Relaxed structures from a DFT study of an adatom of Cu on free-standing monolayer 1T-PtSe2

They can include metastable forms and reference structures, such as a clean host or a free molecule. Learned potentials proposed many of the starting structures, and made any amorphous part.

A slab (CuPt25Se50, charge -1), relaxed in r2SCAN+rVV10:
76
Lattice="18.4222 0 0 -9.2111 15.9541 0 0 0 19" pbc="T T F"
Se 0 4.204 7.943
Se 2.215 1.002 7.977
Se 16.209 1.001 7.979
Se 3.782 4.264 8.032
Se 14.641 4.264 8.033
Se -1.865 7.443 8.017
Se 1.866 7.443 8.017
Se 9.211 13.787 7.955
Se 7.404 4.263 8.115
Se 11.019 4.263 8.116
Se 5.555 7.463 8.063
Se 9.211 7.479 8.087
Se 12.868 7.463 8.062
Se 0 10.643 8.105
Se -3.681 10.661 8.109
Se 3.681 10.661 8.109
Se 7.374 10.696 8.083
Se 11.048 10.696 8.083
Se 5.598 1.042 8.169
Se 12.825 1.042 8.17
Se 9.211 1.067 8.17
Se -1.826 13.826 8.196
Se 1.827 13.826 8.196
Se -5.467 13.851 8.193
Se 5.468 13.851 8.194
Pt 0.001 0.24 8.463
Pt 1.92 3.155 9.263
Pt 16.503 3.155 9.263
Pt 0 6.342 9.293
Pt 5.561 3.201 9.436
Pt 12.862 3.201 9.437
Pt 3.701 6.381 9.362
Pt 7.38 6.408 9.415
Pt 11.043 6.408 9.415
Pt 14.722 6.381 9.362
Pt -1.841 9.546 9.397
Pt 1.842 9.546 9.398
Pt -5.535 9.591 9.402
Pt 5.535 9.591 9.402
Pt 9.211 9.621 9.404
Pt -7.356 12.814 9.442
Pt 7.357 12.814 9.442
Pt 9.211 3.203 9.475
Pt -3.662 12.745 9.505
Pt 0 12.733 9.499
Pt 3.663 12.745 9.505
Pt -1.809 15.941 9.526
Pt 1.81 15.941 9.527
Pt -5.422 15.938 9.553
Pt 5.423 15.938 9.554
Se 0.001 1.943 10.279
Se -1.824 5.28 10.616
Se 1.825 5.28 10.616
Se 3.693 2.176 10.742
Se 14.73 2.176 10.743
Se 5.528 5.347 10.727
Se 12.895 5.347 10.727
Se 0 8.431 10.675
Se -3.688 8.491 10.709
Se 3.688 8.491 10.709
Se 7.376 8.542 10.725
Se 11.046 8.542 10.725
Se 9.212 11.761 10.728
Se 7.377 2.143 10.815
Se 11.046 2.143 10.815
Se 9.211 5.356 10.765
Se -1.83 11.626 10.798
Se 1.831 11.626 10.798
Se -5.539 11.675 10.77
Se 5.539 11.675 10.77
Se -3.598 14.841 10.897
Se 0 14.845 10.864
Se 3.597 14.841 10.897
Cu 9.212 15.502 10.946
Se -7.061 14.728 11.057
Se 7.062 14.728 11.057

A slab (CuPt25Se50, charge -1), relaxed in r2SCAN+rVV10:
76
Lattice="18.4222 0 0 -9.2111 15.9541 0 0 0 19" pbc="T T F"
Se 12.588 1.241 7.665
Se 9.14 1.076 7.907
Se 14.755 4.232 7.932
Se 7.32 4.283 7.946
Se 11.006 4.312 7.904
Se 1.871 13.825 7.935
Se 16.67 0.985 8.03
Se 5.502 1.078 7.963
Se 0.008 4.232 8
Se 3.656 4.253 7.996
Se -1.829 7.435 7.958
Se 1.844 7.446 7.984
Se 5.514 7.472 7.995
Se 9.187 7.462 7.961
Se 12.89 7.452 7.957
Se -3.677 10.633 7.975
Se 0.017 10.633 7.959
Se 3.709 10.643 8.001
Se 11.058 10.651 8.039
Se -5.536 13.818 8.04
Se -1.849 13.83 7.959
Se 5.64 13.79 8.029
Se 1.803 1.037 8.057
Se 7.373 10.685 8.055
Se 9.238 13.813 8.154
Pt 14.598 0.082 8.95
Pt 11.018 0.038 9.204
Pt 9.182 3.209 9.229
Pt 12.846 3.205 9.2
Pt 7.347 0.007 9.276
Pt 1.833 3.183 9.347
Pt 5.509 3.198 9.299
Pt 16.589 3.156 9.291
Pt -0.001 6.373 9.301
Pt 3.677 6.387 9.315
Pt 7.355 6.395 9.298
Pt 11.037 6.399 9.274
Pt 14.739 6.364 9.263
Pt -5.507 9.561 9.313
Pt -1.828 9.566 9.285
Pt 1.851 9.58 9.301
Pt 5.53 9.586 9.346
Pt 9.223 9.567 9.342
Pt -3.663 12.754 9.315
Pt 0.018 12.773 9.266
Pt 3.721 12.775 9.292
Pt -5.514 15.948 9.344
Pt -7.332 12.743 9.417
Pt 7.422 12.748 9.485
Pt -9.171 15.918 9.486
Se 11.024 2.147 10.52
Se 14.678 2.077 10.497
Se 3.697 14.966 10.506
Se 7.369 2.135 10.588
Se -1.859 5.304 10.603
Se 1.837 5.326 10.645
Se 5.522 5.323 10.632
Se 9.205 5.317 10.586
Se 12.89 5.311 10.583
Se -3.662 8.482 10.606
Se 0.004 8.508 10.617
Se 3.677 8.511 10.645
Se 11.08 8.497 10.648
Se -1.807 11.695 10.607
Se 1.848 11.722 10.605
Se -3.659 14.875 10.649
Se 0.005 14.901 10.586
Se -0.019 2.147 10.696
Se 3.694 2.126 10.656
Se 7.376 8.503 10.654
Se -5.457 11.661 10.679
Se 5.502 11.708 10.695
Se 9.28 11.633 10.759
Se -7.275 14.866 10.76
Se 7.885 14.594 11.155
Cu 5.923 15.703 11.335

A slab (CuPt25Se50, charge -1, net moment 2 μB), relaxed in r2SCAN+rVV10:
76
Lattice="18.4222 0 0 -9.2111 15.9541 0 0 0 19" pbc="T T F"
Se 12.695 1.18 7.648
Se 5.509 1.069 7.799
Se 9.163 1.071 7.761
Se 14.751 4.231 7.82
Se 0.015 4.255 7.823
Se 3.673 4.258 7.817
Se 7.321 4.284 7.775
Se 11.029 4.29 7.767
Se -1.839 7.439 7.822
Se 1.838 7.449 7.819
Se 5.519 7.453 7.816
Se 9.199 7.46 7.801
Se 12.9 7.45 7.816
Se -3.68 10.635 7.833
Se 0.008 10.639 7.822
Se 3.69 10.623 7.822
Se -1.843 13.822 7.816
Se 1.872 13.829 7.821
Se 1.805 1.043 7.878
Se 16.66 1.019 7.866
Se 7.37 10.681 7.881
Se 11.058 10.655 7.873
Se -5.54 13.815 7.872
Se 5.606 13.779 7.866
Se 9.218 13.824 7.976
Pt 14.656 0.046 8.895
Pt 7.359 0.004 9.123
Pt 11.014 0.047 9.096
Pt 5.516 3.196 9.127
Pt 9.195 3.201 9.085
Pt 12.841 3.203 9.098
Pt -0.002 6.376 9.15
Pt 3.678 6.386 9.141
Pt 7.36 6.391 9.128
Pt 11.046 6.389 9.125
Pt 14.739 6.368 9.138
Pt -1.833 9.569 9.147
Pt 1.847 9.577 9.15
Pt 0.014 12.771 9.138
Pt -1.814 3.174 9.157
Pt 1.832 3.186 9.17
Pt -5.515 9.565 9.164
Pt 5.526 9.585 9.171
Pt 9.217 9.571 9.173
Pt 3.716 12.746 9.158
Pt -7.347 12.752 9.245
Pt -3.671 12.759 9.163
Pt -5.522 15.952 9.171
Pt 7.398 12.749 9.303
Pt -9.183 15.939 9.302
Se 7.368 2.138 10.43
Se 11.023 2.148 10.433
Se 14.703 2.07 10.411
Se 9.202 5.316 10.431
Se 3.714 14.948 10.415
Se -0.004 2.149 10.54
Se 3.697 2.131 10.479
Se -1.847 5.314 10.472
Se 1.843 5.323 10.473
Se 5.524 5.32 10.454
Se 12.886 5.314 10.454
Se -3.671 8.492 10.47
Se 0.005 8.507 10.474
Se 3.682 8.507 10.472
Se 7.373 8.497 10.481
Se 11.064 8.494 10.48
Se -5.481 11.674 10.518
Se -1.82 11.699 10.469
Se 1.845 11.706 10.473
Se 5.508 11.694 10.542
Se -3.666 14.891 10.48
Se -0.001 14.904 10.452
Se 9.254 11.639 10.574
Se -7.294 14.886 10.573
Se 7.798 14.644 10.954
Cu 5.851 15.757 11.352

A slab (CuPt25Se50, charge -1), relaxed in HSE06:
76
Lattice="18.4601 0 0 -9.23 15.9869 0 0 0 19" pbc="T T F"
Se 2.218 1.01 8.008
Se 16.242 1.01 8.009
Se 0 4.222 7.957
Se -1.871 7.463 8.035
Se 1.872 7.463 8.035
Se 9.231 13.805 7.993
Se 3.795 4.276 8.052
Se 7.419 4.268 8.138
Se 11.042 4.268 8.139
Se 14.666 4.276 8.052
Se 5.568 7.476 8.081
Se 9.23 7.49 8.107
Se 12.893 7.476 8.081
Se -3.688 10.684 8.13
Se 0 10.669 8.124
Se 3.689 10.684 8.13
Se 7.39 10.711 8.102
Se 11.071 10.711 8.102
Se 5.604 1.044 8.195
Se 12.857 1.044 8.195
Se 9.231 1.07 8.192
Se -5.479 13.879 8.218
Se -1.83 13.856 8.218
Se 1.831 13.856 8.218
Se 5.48 13.879 8.218
Pt 0 0.248 8.484
Pt 1.925 3.172 9.256
Pt 16.536 3.172 9.256
Pt 0 6.361 9.288
Pt 5.573 3.208 9.438
Pt 12.888 3.208 9.438
Pt 3.71 6.397 9.359
Pt 7.395 6.419 9.413
Pt 11.066 6.419 9.413
Pt 14.75 6.397 9.359
Pt -5.546 9.609 9.399
Pt -1.845 9.568 9.395
Pt 1.846 9.568 9.395
Pt 5.546 9.609 9.399
Pt 9.23 9.636 9.403
Pt -7.367 12.829 9.445
Pt 7.368 12.83 9.445
Pt 9.23 3.209 9.477
Pt -3.669 12.772 9.506
Pt 0 12.76 9.499
Pt 3.67 12.772 9.506
Pt -1.813 15.974 9.527
Pt 1.814 15.974 9.528
Pt -5.431 15.968 9.558
Pt 5.432 15.969 9.558
Se 0 1.965 10.229
Se -1.828 5.298 10.59
Se 1.829 5.298 10.589
Se 3.697 2.184 10.719
Se 14.764 2.185 10.719
Se 5.539 5.359 10.704
Se 9.23 5.367 10.743
Se 12.922 5.359 10.704
Se -3.694 8.51 10.686
Se 0 8.452 10.65
Se 3.695 8.51 10.685
Se 7.39 8.557 10.702
Se 11.071 8.557 10.702
Se -5.549 11.697 10.748
Se 5.55 11.697 10.748
Se 9.23 11.773 10.706
Se 7.392 2.147 10.795
Se 11.069 2.147 10.795
Se -1.833 11.65 10.776
Se 1.834 11.65 10.776
Se 0 14.876 10.842
Se -3.604 14.872 10.876
Se 3.605 14.872 10.876
Se -7.047 14.737 11.043
Se 7.049 14.737 11.043
Cu 9.231 15.509 11.009

A slab (CuPt25Se50, charge -1, net moment 2 μB), relaxed in HSE06:
76
Lattice="18.4601 0 0 -9.23 15.9869 0 0 0 19" pbc="T T F"
Se 12.728 1.178 7.623
Se 9.184 1.071 7.725
Se 7.334 4.293 7.733
Se 11.052 4.297 7.729
Se 1.81 1.046 7.834
Se 16.696 1.023 7.827
Se 5.522 1.07 7.757
Se 14.779 4.243 7.781
Se 0.016 4.266 7.78
Se 3.683 4.267 7.773
Se -1.844 7.454 7.78
Se 1.841 7.463 7.774
Se 5.531 7.465 7.772
Se 9.219 7.473 7.758
Se 12.927 7.465 7.774
Se 3.696 10.641 7.777
Se -3.688 10.656 7.789
Se 0.006 10.66 7.78
Se 7.384 10.7 7.834
Se 11.081 10.677 7.827
Se -5.551 13.842 7.827
Se -1.847 13.849 7.774
Se 5.617 13.805 7.828
Se 1.871 13.857 7.782
Se 9.239 13.851 7.929
Pt 14.7 0.038 8.864
Pt 11.033 0.045 9.038
Pt 9.214 3.207 9.025
Pt 12.866 3.212 9.04
Pt 7.374 0.003 9.061
Pt -1.818 3.182 9.094
Pt 1.837 3.194 9.104
Pt 5.528 3.201 9.063
Pt -0.001 6.39 9.085
Pt 3.686 6.399 9.075
Pt 7.376 6.402 9.063
Pt 11.069 6.402 9.062
Pt 14.769 6.383 9.076
Pt -5.527 9.585 9.098
Pt -1.838 9.588 9.082
Pt 1.849 9.595 9.084
Pt 5.537 9.602 9.103
Pt 9.236 9.59 9.105
Pt -3.68 12.784 9.098
Pt 0.012 12.795 9.076
Pt 3.721 12.77 9.094
Pt -5.534 15.984 9.105
Pt -7.363 12.778 9.177
Pt 7.415 12.771 9.234
Pt -9.198 15.971 9.234
Se 7.382 2.141 10.345
Se 14.731 2.08 10.319
Se 9.221 5.328 10.347
Se 3.717 14.977 10.322
Se 3.704 2.134 10.392
Se 11.047 2.15 10.352
Se -0.001 2.154 10.45
Se -1.849 5.327 10.388
Se 1.847 5.334 10.385
Se 5.536 5.331 10.366
Se 12.912 5.329 10.372
Se -3.68 8.512 10.385
Se 0.003 8.525 10.387
Se 3.689 8.524 10.384
Se 7.389 8.515 10.392
Se 11.085 8.514 10.392
Se -5.493 11.698 10.431
Se -1.827 11.721 10.384
Se 1.847 11.726 10.387
Se -3.676 14.921 10.392
Se -0.005 14.932 10.37
Se 5.52 11.714 10.451
Se 9.272 11.664 10.483
Se -7.312 14.916 10.483
Se 7.815 14.673 10.851
Cu 5.855 15.79 11.377

A slab (CuPt25Se50, charge -2, net moment 1 μB), relaxed in r2SCAN+rVV10:
76
Lattice="18.4222 0 0 -9.2111 15.9541 0 0 0 19" pbc="T T F"
Pt 0.002 0.209 8.032
Se 2.176 1.13 7.997
Se 16.25 1.127 7.999
Se 9.211 13.758 8.09
Se 5.588 1.064 8.239
Se 12.837 1.064 8.24
Se 0.001 4.192 8.172
Se 3.726 4.249 8.184
Se 14.698 4.248 8.184
Se 7.389 4.263 8.239
Se 11.036 4.263 8.239
Se -1.852 7.431 8.174
Se 1.854 7.431 8.175
Se 5.55 7.45 8.198
Se 12.874 7.449 8.197
Se 9.212 7.462 8.227
Se -3.688 10.646 8.211
Se 0.001 10.638 8.203
Se 3.69 10.646 8.212
Se 7.378 10.663 8.201
Se 11.046 10.663 8.201
Se -5.506 13.846 8.247
Se 5.508 13.846 8.248
Se 9.212 1.074 8.26
Se -1.833 13.836 8.256
Se 1.835 13.837 8.257
Pt 1.858 3.153 9.491
Pt 16.567 3.152 9.491
Pt 0.001 6.353 9.483
Pt 3.69 6.377 9.511
Pt 14.734 6.376 9.51
Pt -5.531 9.587 9.528
Pt -1.84 9.557 9.515
Pt 1.842 9.557 9.516
Pt 5.533 9.587 9.528
Pt 9.212 9.608 9.537
Pt -7.376 12.815 9.532
Pt 7.378 12.815 9.533
Pt 5.54 3.193 9.552
Pt 9.212 3.2 9.581
Pt 12.885 3.193 9.552
Pt 7.374 6.397 9.55
Pt 11.05 6.397 9.55
Pt 0.001 12.747 9.567
Pt -3.678 12.759 9.565
Pt 3.68 12.759 9.565
Pt -1.824 15.947 9.597
Pt 1.826 15.947 9.598
Pt -5.477 15.952 9.569
Pt 5.479 15.952 9.571
Cu 0.001 0.003 10.689
Se -1.835 5.305 10.814
Se 1.837 5.306 10.814
Se -3.676 8.503 10.844
Se 0.001 8.474 10.823
Se 3.678 8.503 10.845
Se 9.212 11.754 10.84
Se 3.683 2.133 10.854
Se 7.37 2.131 10.906
Se 11.055 2.131 10.906
Se 14.742 2.133 10.854
Se 0.001 2.31 10.949
Se 5.519 5.332 10.86
Se 9.212 5.34 10.892
Se 12.906 5.332 10.86
Se 7.369 8.537 10.86
Se 11.056 8.537 10.859
Se -5.523 11.697 10.872
Se -1.837 11.663 10.873
Se 1.839 11.663 10.873
Se 5.524 11.697 10.873
Se -3.646 14.857 10.933
Se 0.001 14.851 10.931
Se 3.648 14.856 10.934
Se -7.199 14.83 11.002
Se 7.202 14.83 11.003

A slab (CuPt25Se50, charge -2, net moment 1 μB), relaxed in HSE06:
76
Lattice="18.4601 0 0 -9.23 15.9869 0 0 0 19" pbc="T T F"
Pt 0.001 0.237 8.024
Se 2.194 1.132 8.016
Se 16.267 1.132 8.015
Se 9.23 13.803 8.119
Se 0.001 4.205 8.176
Se 3.737 4.256 8.188
Se 7.405 4.27 8.246
Se 11.056 4.27 8.246
Se 14.723 4.256 8.188
Se -1.857 7.447 8.176
Se 1.858 7.447 8.176
Se 5.563 7.463 8.199
Se 9.23 7.477 8.231
Se 12.898 7.463 8.198
Se -3.696 10.668 8.215
Se 0 10.661 8.206
Se 3.696 10.668 8.215
Se 7.393 10.684 8.206
Se 11.067 10.684 8.206
Se 5.598 1.064 8.252
Se 9.23 1.077 8.269
Se 12.863 1.064 8.251
Se -5.515 13.874 8.261
Se -1.837 13.865 8.266
Se 1.838 13.865 8.266
Se 5.515 13.873 8.261
Pt 1.867 3.168 9.472
Pt 5.552 3.199 9.538
Pt 12.909 3.199 9.538
Pt 16.594 3.168 9.472
Pt 0 6.366 9.462
Pt 3.699 6.39 9.49
Pt 7.389 6.41 9.533
Pt 11.072 6.41 9.533
Pt 14.762 6.39 9.49
Pt -5.543 9.604 9.508
Pt -1.845 9.576 9.495
Pt 1.846 9.576 9.495
Pt 5.543 9.604 9.508
Pt 9.23 9.627 9.52
Pt -7.385 12.836 9.523
Pt 7.386 12.836 9.523
Pt 9.23 3.206 9.568
Pt -3.684 12.783 9.552
Pt 0 12.772 9.551
Pt 3.685 12.783 9.552
Pt -5.48 15.981 9.565
Pt -1.826 15.979 9.586
Pt 1.827 15.979 9.586
Pt 5.481 15.981 9.565
Cu -9.23 15.985 10.719
Se 3.692 2.141 10.82
Se 14.769 2.141 10.819
Se -1.84 5.319 10.771
Se 1.841 5.319 10.771
Se 5.529 5.345 10.821
Se 12.931 5.345 10.821
Se -3.685 8.521 10.802
Se 0 8.492 10.78
Se 3.686 8.521 10.802
Se 7.382 8.553 10.819
Se 11.079 8.553 10.819
Se -5.534 11.715 10.833
Se -1.839 11.682 10.836
Se 1.84 11.682 10.836
Se 5.535 11.716 10.833
Se 9.23 11.775 10.802
Se 7.385 2.135 10.872
Se 11.076 2.135 10.872
Se 0 2.346 10.914
Se 9.23 5.352 10.855
Se -3.649 14.884 10.901
Se 0 14.879 10.897
Se 3.65 14.884 10.901
Se -7.182 14.838 10.985
Se 7.183 14.838 10.984

A slab (CuPt25Se50, charge +1), relaxed in HSE06:
76
Lattice="18.4601 0 0 -9.23 15.9869 0 0 0 19" pbc="T T F"
Se 12.901 1.078 7.539
Se 16.656 1.078 7.54
Se 3.697 4.255 7.539
Se 7.399 4.255 7.539
Se 5.548 7.461 7.539
Se 5.548 13.814 7.54
Se 1.843 1.046 7.578
Se 5.548 1.049 7.559
Se 9.252 1.046 7.578
Se -0.009 4.254 7.578
Se 11.104 4.254 7.578
Se 14.778 4.253 7.593
Se -1.844 7.457 7.587
Se 1.845 7.461 7.559
Se 9.25 7.461 7.559
Se 12.94 7.457 7.587
Se -3.682 10.653 7.595
Se 0.004 10.659 7.587
Se 3.696 10.671 7.578
Se 7.4 10.671 7.578
Se 11.091 10.659 7.588
Se -5.531 13.842 7.588
Se -1.833 13.842 7.587
Se 1.86 13.852 7.593
Se 9.236 13.852 7.594
Pt 5.548 3.193 8.844
Pt 3.703 6.389 8.844
Pt 7.393 6.389 8.844
Pt 5.548 15.981 8.769
Pt 0.02 0.012 8.893
Pt 11.075 0.012 8.892
Pt -1.816 3.192 8.892
Pt 1.864 3.197 8.857
Pt 9.232 3.197 8.857
Pt 12.912 3.193 8.892
Pt -3.682 6.388 8.895
Pt 0.011 6.391 8.874
Pt 11.084 6.391 8.874
Pt -5.528 9.587 8.892
Pt -1.836 9.587 8.892
Pt 1.856 9.585 8.874
Pt 5.548 9.578 8.857
Pt 9.24 9.585 8.875
Pt -7.376 12.785 8.896
Pt -3.682 12.784 8.893
Pt 0.011 12.785 8.895
Pt 3.711 12.767 8.892
Pt 7.384 12.766 8.893
Pt -5.526 15.982 8.875
Pt -1.838 15.982 8.874
Se 5.548 5.324 10.143
Se 0.032 2.139 10.188
Se 3.709 2.139 10.16
Se 7.387 2.139 10.16
Se 11.064 2.139 10.187
Se 14.778 2.101 10.179
Se -1.826 5.324 10.194
Se 1.871 5.323 10.16
Se 9.225 5.323 10.16
Se 12.922 5.324 10.194
Se -3.682 8.519 10.196
Se 0.02 8.515 10.18
Se 3.709 8.508 10.16
Se 7.386 8.508 10.16
Se 11.076 8.515 10.18
Se -5.53 11.719 10.197
Se -1.834 11.719 10.196
Se 1.861 11.71 10.194
Se 5.548 11.693 10.188
Se 9.235 11.709 10.195
Se -7.369 14.924 10.195
Se -3.682 14.927 10.18
Se 0.005 14.924 10.194
Se 3.723 14.928 10.179
Se 7.372 14.928 10.18
Cu 5.548 15.982 11.461

A slab (CuPt25Se50, net moment 1 μB), relaxed in HSE06:
76
Lattice="18.4601 0 0 -9.23 15.9869 0 0 0 19" pbc="T T F"
Se 2.269 1.011 7.945
Se 16.19 1.014 7.944
Se 0 4.226 7.948
Se 3.776 4.266 8.061
Se 7.415 4.272 8.142
Se 11.045 4.272 8.142
Se 14.684 4.268 8.061
Se -1.863 7.459 8.065
Se 1.864 7.459 8.064
Se 5.557 7.479 8.107
Se 9.23 7.501 8.127
Se 12.904 7.48 8.107
Se 7.393 10.72 8.131
Se 11.069 10.72 8.131
Se 9.231 13.892 8.118
Se 5.614 1.038 8.189
Se 12.847 1.039 8.189
Se 9.231 1.06 8.201
Se -3.681 10.678 8.16
Se 0.001 10.659 8.161
Se 3.682 10.678 8.16
Se -1.827 13.843 8.24
Se 1.829 13.844 8.24
Se -5.476 13.865 8.227
Se 5.478 13.866 8.227
Pt -0.001 0.372 8.325
Pt 1.913 3.15 9.25
Pt 16.546 3.152 9.251
Pt 0 6.348 9.311
Pt 5.572 3.204 9.435
Pt 12.888 3.205 9.435
Pt 3.706 6.384 9.376
Pt 7.394 6.419 9.426
Pt 11.067 6.419 9.426
Pt 14.755 6.384 9.377
Pt -5.545 9.609 9.426
Pt -1.844 9.56 9.43
Pt 1.846 9.56 9.43
Pt 5.546 9.609 9.426
Pt 9.23 9.64 9.433
Pt 9.23 3.209 9.477
Pt -7.367 12.846 9.479
Pt -3.668 12.768 9.529
Pt 0.001 12.754 9.529
Pt 3.67 12.768 9.529
Pt 7.369 12.846 9.479
Pt -5.428 15.965 9.547
Pt -1.811 15.971 9.537
Pt 1.813 15.972 9.537
Pt 5.429 15.966 9.547
Se -0.001 1.915 10.241
Se -1.826 5.258 10.602
Se 1.827 5.256 10.6
Se 3.695 2.176 10.716
Se 14.764 2.177 10.716
Se 5.541 5.347 10.713
Se 12.919 5.348 10.713
Se 9.23 5.363 10.748
Se 0.001 8.434 10.685
Se -3.7 8.496 10.709
Se 3.701 8.495 10.709
Se 7.392 8.552 10.725
Se 11.069 8.552 10.725
Se 9.231 11.775 10.75
Se 7.39 2.15 10.793
Se 11.07 2.151 10.793
Se -1.837 11.649 10.806
Se 1.839 11.649 10.806
Se -5.561 11.703 10.765
Se 5.563 11.703 10.765
Se -3.619 14.885 10.879
Se 0.001 14.881 10.859
Se 3.62 14.885 10.878
Cu 9.231 15.543 10.952
Se -7.044 14.764 11.056
Se 7.045 14.765 11.056

A slab (CuPt25Se50, net moment 1 μB), relaxed in HSE06:
76
Lattice="18.4601 0 0 -9.23 15.9869 0 0 0 19" pbc="T T F"
Se 1.855 1.061 7.543
Se 5.539 1.057 7.539
Se 9.222 1.061 7.543
Se 12.889 1.086 7.538
Se 16.648 1.086 7.536
Se -0.001 4.273 7.545
Se 3.703 4.269 7.519
Se 7.374 4.269 7.519
Se 11.078 4.273 7.546
Se 5.539 7.447 7.518
Se 1.838 7.465 7.54
Se 9.239 7.465 7.541
Se 3.683 10.654 7.543
Se 7.394 10.653 7.542
Se 5.539 13.817 7.535
Se 14.768 4.255 7.588
Se -1.854 7.461 7.571
Se 12.931 7.461 7.572
Se -3.692 10.657 7.576
Se -0.005 10.664 7.57
Se 11.082 10.664 7.57
Se -5.541 13.847 7.569
Se -1.842 13.847 7.569
Se 1.854 13.86 7.584
Se 9.223 13.86 7.585
Pt 14.769 0 8.762
Pt 1.851 3.2 8.835
Pt 5.539 3.198 8.828
Pt 9.226 3.2 8.835
Pt 3.693 6.394 8.829
Pt 7.384 6.394 8.829
Pt 5.539 9.587 8.834
Pt 0.02 0.024 8.872
Pt 3.694 0.001 8.855
Pt 7.383 0.001 8.855
Pt 11.057 0.024 8.872
Pt -1.816 3.202 8.874
Pt 12.893 3.202 8.875
Pt -3.692 6.392 8.882
Pt 0.002 6.396 8.858
Pt 11.076 6.395 8.858
Pt -5.537 9.592 8.876
Pt -1.846 9.592 8.875
Pt 1.846 9.591 8.856
Pt 9.231 9.591 8.856
Pt -7.386 12.791 8.879
Pt -3.691 12.79 8.874
Pt 0.003 12.791 8.878
Pt 3.704 12.761 8.871
Pt 7.373 12.761 8.872
Se 3.698 2.142 10.139
Se 7.379 2.141 10.139
Se 1.858 5.328 10.14
Se 5.538 5.329 10.126
Se 9.219 5.328 10.141
Se 3.699 8.517 10.139
Se 7.378 8.517 10.139
Se 0.026 2.146 10.171
Se 11.05 2.146 10.171
Se 14.769 2.1 10.169
Se -1.834 5.332 10.179
Se 12.911 5.332 10.18
Se -3.691 8.526 10.18
Se 0.008 8.523 10.165
Se 11.069 8.523 10.166
Se -5.538 11.725 10.178
Se -1.845 11.725 10.178
Se 1.85 11.712 10.176
Se 5.539 11.694 10.169
Se 9.228 11.712 10.176
Se -7.375 14.93 10.176
Se -3.691 14.93 10.164
Se -0.008 14.929 10.176
Se 3.719 14.936 10.168
Se 7.359 14.936 10.168
Cu 5.537 15.984 11.482

A slab (CuPt25Se50, charge -1), relaxed in HSE06:
76
Lattice="18.4601 0 0 -9.23 15.9869 0 0 0 19" pbc="T T F"
Se 2.241 1.047 7.999
Se 16.22 1.044 7.999
Se 0.001 4.193 8.092
Se 3.744 4.236 8.129
Se 14.718 4.235 8.128
Se -1.852 7.446 8.117
Se 1.853 7.446 8.117
Se 5.56 7.472 8.134
Se 12.901 7.472 8.133
Se 7.395 10.725 8.132
Se 11.065 10.725 8.131
Se 9.23 13.914 8.057
Pt 0.002 0.319 8.162
Se 5.615 1.052 8.241
Se 12.846 1.052 8.241
Se 7.407 4.267 8.202
Se 11.054 4.266 8.202
Se 9.23 7.494 8.163
Se -3.682 10.681 8.174
Se 0.001 10.664 8.186
Se 3.682 10.681 8.175
Se -5.481 13.891 8.233
Se 5.481 13.89 8.235
Se 9.231 1.067 8.259
Se -1.826 13.86 8.269
Se 1.827 13.86 8.27
Pt 1.869 3.137 9.398
Pt 16.593 3.136 9.398
Pt 0 6.345 9.392
Pt 3.701 6.383 9.421
Pt 14.76 6.382 9.42
Pt -5.55 9.619 9.438
Pt 5.55 9.619 9.439
Pt 9.23 9.653 9.444
Pt 5.559 3.202 9.501
Pt 9.231 3.212 9.534
Pt 12.902 3.201 9.501
Pt 7.392 6.422 9.468
Pt 11.069 6.422 9.468
Pt -1.846 9.566 9.455
Pt 1.847 9.566 9.456
Pt -3.677 12.779 9.538
Pt 3.678 12.779 9.54
Pt -7.386 12.88 9.461
Pt 7.386 12.879 9.462
Pt 0 12.762 9.553
Pt -5.445 15.975 9.574
Pt -1.817 15.976 9.586
Pt 1.817 15.976 9.586
Pt 5.446 15.974 9.576
Se -1.848 5.279 10.685
Se 1.848 5.28 10.685
Se -3.706 8.51 10.733
Se 0 8.46 10.726
Se 3.707 8.51 10.734
Se 7.393 8.571 10.743
Se 11.069 8.571 10.742
Se 9.231 11.805 10.731
Se 3.694 2.155 10.792
Se 14.768 2.155 10.792
Se 5.535 5.357 10.761
Se 9.231 5.372 10.796
Se 12.926 5.357 10.76
Se -5.575 11.725 10.766
Se -1.847 11.659 10.821
Se 1.847 11.659 10.822
Se 5.576 11.725 10.768
Cu 9.229 15.944 10.836
Se 7.388 2.15 10.85
Se 11.073 2.15 10.85
Se 0 2.332 10.862
Se -3.639 14.879 10.904
Se 0 14.874 10.901
Se 3.639 14.879 10.905
Se -7.152 14.826 10.999
Se 7.151 14.825 11.001
